Relaxed crystal structures

TlICl (I4/mmm), relaxed in r2SCAN+rVV10:
{"group": "I4/mmm", "cell": {"a": 4.382, "c": 22.305}, "sites": [["Tl", "4e", 0, 0, 0.1653], ["I", "4e", 0, 0, 0.4383], ["Cl", "4e", 0, 0, 0.3014]]}

SnICl (P4/nmm), relaxed in r2SCAN+rVV10:
{"group": "P4/nmm", "origin": 2, "cell": {"a": 4.561, "c": 8.424}, "sites": [["Sn", "2c", 0.25, 0.25, 0.2143], ["I", "2c", 0.25, 0.25, 0.6445], ["Cl", "2a", 0.75, 0.25, 0]]}

RbICl (I4/mmm), relaxed in r2SCAN+rVV10:
{"group": "I4/mmm", "cell": {"a": 4.532, "c": 22.853}, "sites": [["Rb", "4e", 0, 0, 0.165], ["I", "4e", 0, 0, 0.4392], ["Cl", "4e", 0, 0, 0.3075]]}

GaTeCl (P3m1), relaxed in r2SCAN+rVV10:
{"group": "P3m1", "cell": {"a": 4.079, "c": 6.38}, "sites": [["Te", "1a", 0, 0, 0], ["Ga", "1b", "1/3", "2/3", 0.1875], ["Cl", "1b", "1/3", "2/3", 0.5243]]}

LaTeCl (P4/nmm), relaxed in r2SCAN+rVV10:
{"group": "P4/nmm", "origin": 2, "cell": {"a": 4.535, "c": 8.274}, "sites": [["La", "2c", 0.25, 0.25, 0.241], ["Te", "2c", 0.25, 0.25, 0.6389], ["Cl", "2a", 0.75, 0.25, 0]]}

CaAuCl (R-3m), relaxed in r2SCAN:
{"group": "R-3m", "cell": {"a": 4.114, "c": 33.343}, "sites": [["Ca", "6c", 0, 0, 0.254], ["Au", "6c", 0, 0, 0.3561], ["Cl", "6c", 0, 0, 0.1206]]}

SnICl (P63mc), relaxed in r2SCAN:
{"group": "P6_3mc", "cell": {"a": 4.414, "c": 13.06}, "sites": [["I", "2b", "2/3", "1/3", 0], ["Sn", "2b", "1/3", "2/3", 0.1464], ["Cl", "2a", 0, 0, 0.2505]]}

BaCCl (C2/m), relaxed in r2SCAN:
{"group": "C2/m", "cell": {"a": 9.21, "b": 4.68, "c": 7.732, "beta": 90.31}, "sites": [["Ba", "4i", 0.6602, 0, 0.2164], ["C", "4i", 0.932, 0, 0.0048], ["Cl", "4i", 0.3448, 0, 0.3637]]}
